Relaxed crystal structures

Fe2Ga2S5 (P63/mmc), relaxed in r2SCAN+rVV10:
{"group": "P6_3/mmc", "cell": {"a": 3.638, "c": 29.571}, "sites": [["Fe", "4e", 0, 0, 0.2063], ["Ga", "4f", "1/3", "2/3", 0.5881], ["S", "2c", "1/3", "2/3", 0.25], ["S", "4f", "1/3", "2/3", 0.0538], ["S", "4f", "1/3", "2/3", 0.6624]]}

Fe3S4 (Fd-3m), relaxed in r2SCAN+rVV10:
{"group": "Fd-3m", "origin": 2, "cell": {"a": 9.849}, "sites": [["Fe", "8a", 0.125, 0.125, 0.125], ["Fe", "16d", 0.5, 0.5, 0.5], ["S", "32e", 0.2543, 0.2543, 0.2543]]}

Ba3FeS5 (I4/mcm), relaxed in r2SCAN+rVV10:
{"group": "I4/mcm", "cell": {"a": 8.356, "c": 13.62}, "sites": [["Ba", "4a", 0, 0, 0.25], ["Ba", "8h", 0.6592, 0.1592, 0], ["Fe", "4b", 0, 0.5, 0.25], ["S", "4c", 0, 0, 0], ["S", "16l", 0.1467, 0.6467, 0.1515]]}

NaFeS2 (R-3m), relaxed in r2SCAN+rVV10:
{"group": "R-3m", "cell": {"a": 3.595, "c": 19.354}, "sites": [["Na", "3a", 0, 0, 0], ["Fe", "3b", 0, 0, 0.5], ["S", "6c", 0, 0, 0.2353]]}

MnFe2S4 (Fd-3m), relaxed in r2SCAN+rVV10:
{"group": "Fd-3m", "origin": 2, "cell": {"a": 10.033}, "sites": [["Mn", "8a", 0.125, 0.125, 0.125], ["Fe", "16d", 0.5, 0.5, 0.5], ["S", "32e", 0.2563, 0.2563, 0.2563]]}

MnFe2S4 (R3m), relaxed in r2SCAN+rVV10:
{"group": "R3m", "cell": {"a": 7.033, "c": 17.384}, "sites": [["Mn", "3a", 0, 0, 0.125], ["Mn", "3a", 0, 0, 0.5007], ["Fe", "3a", 0, 0, 0.8753], ["Fe", "9b", 0.4981, 0.5019, 0.0006], ["S", "3a", 0, 0, 0.2555], ["S", "3a", 0, 0, 0.7461], ["S", "9b", 0.1747, 0.8253, 0.0798], ["S", "9b", 0.8274, 0.1726, 0.9192]]}

Fe3S4 (C2/m), relaxed in r2SCAN+rVV10:
{"group": "C2/m", "cell": {"a": 22.75, "b": 3.333, "c": 6.455, "beta": 90.93}, "sites": [["Fe", "2a", 0, 0, 0], ["Fe", "2d", 0, 0.5, 0.5], ["Fe", "4i", 0.1366, 0, 0.8879], ["Fe", "4i", 0.362, 0, 0.6113], ["S", "4i", 0.0605, 0, 0.3241], ["S", "4i", 0.183, 0, 0.5913], ["S", "4i", 0.3176, 0, 0.912], ["S", "4i", 0.4411, 0, 0.1793]]}

K3Fe5S9 (P-3m1), relaxed in r2SCAN+rVV10:
{"group": "P-3m1", "cell": {"a": 7.126, "c": 7.98}, "sites": [["K", "3f", 0.5, 0, 0.5], ["Fe", "3e", 0.5, 0, 0], ["Fe", "2c", 0, 0, 0.2287], ["S", "1b", 0, 0, 0.5], ["S", "2d", "1/3", "2/3", 0.823], ["S", "6i", 0.1758, 0.8242, 0.172]]}
